Relaxed structures: R-3m KBiS2(10-14) on P63/mmc WSe2(0001)

3 cells of KBiS2(10-14) on 11 of WSe2(0001), with [20-2-1] along [5-4-10]; the film is strained by +1.1% and −4.9% in the plane and +0.7% along its normal. The learned potential PET-MAD placed the film on the substrate, for up to three pairs of terminations. DFT then relaxed up to 6 Å on each side of the interface, with the rest of the substrate held and the rest of the film rigid, and the same atoms of each slab alone.

The strained slab of R-3m KBiS2(10-14) alone (21 Bi, 21 K and 42 S atoms), relaxed in r2SCAN+rVV10:
84
Lattice="-1.6497 8.5719 0 -11.5476 -2.8573 0 0 0 32" pbc="T T F"
K -10.461 -1.881 6.81
K -6.612 -0.929 6.809
K -2.763 0.023 6.805
S -8.921 0.985 6.939
S -5.072 1.937 6.94
S -1.223 2.89 6.939
Bi -11.285 2.299 7.129
Bi -7.436 3.251 7.129
Bi -3.587 4.203 7.13
S -9.784 4.854 7.204
S -5.935 5.807 7.203
S -2.086 6.759 7.204
S -11.266 2.355 9.745
S -7.417 3.308 9.746
S -3.568 4.261 9.746
Bi -9.782 4.872 9.89
Bi -5.933 5.825 9.89
Bi -2.083 6.778 9.89
K -8.954 0.485 10.003
K -5.105 1.438 10.003
K -1.257 2.389 10.002
S -10.483 -2.313 10.097
S -6.635 -1.361 10.096
S -2.785 -0.409 10.096
S -9.748 4.733 12.842
S -5.899 5.686 12.842
S -2.049 6.638 12.842
Bi -10.448 -2.379 13.001
Bi -6.599 -1.427 13.001
Bi -2.75 -0.474 13.001
K -11.275 1.906 13
K -7.426 2.858 13
K -3.577 3.811 13
S -8.952 0.033 13.16
S -5.103 0.985 13.16
S -1.253 1.938 13.16
S -10.386 -2.426 15.854
S -6.537 -1.474 15.854
S -2.688 -0.521 15.854
Bi -8.887 -0.015 16.012
Bi -5.038 0.938 16.012
Bi -1.189 1.89 16.012
K -9.714 4.271 16.012
K -5.865 5.223 16.012
K -2.016 6.176 16.012
S -11.24 1.445 16.171
S -7.391 2.397 16.171
S -3.541 3.35 16.171
S -8.825 -0.061 18.865
S -4.976 0.891 18.865
S -1.127 1.843 18.865
Bi -11.175 1.398 19.024
Bi -7.326 2.35 19.024
Bi -3.477 3.303 19.024
K -12.002 5.683 19.024
K -8.153 6.636 19.024
K -4.304 7.588 19.024
S -9.679 3.81 19.183
S -5.829 4.762 19.183
S -1.98 5.715 19.183
S -11.144 1.338 21.924
S -7.295 2.29 21.924
S -3.446 3.243 21.924
K -8.824 -0.504 22.025
K -4.975 0.448 22.025
K -1.126 1.401 22.025
Bi -9.644 3.68 22.149
Bi -5.795 4.632 22.149
Bi -1.946 5.585 22.149
S -12.012 5.236 22.303
S -8.163 6.188 22.303
S -4.313 7.141 22.303
S -9.645 3.686 24.831
S -5.795 4.638 24.831
S -1.946 5.59 24.831
Bi -11.986 5.3 24.922
Bi -8.137 6.252 24.922
Bi -4.288 7.205 24.922
S -8.853 -1.011 25.096
S -5.004 -0.058 25.096
S -1.154 0.894 25.096
K -11.169 0.893 25.22
K -7.32 1.846 25.22
K -3.471 2.798 25.22
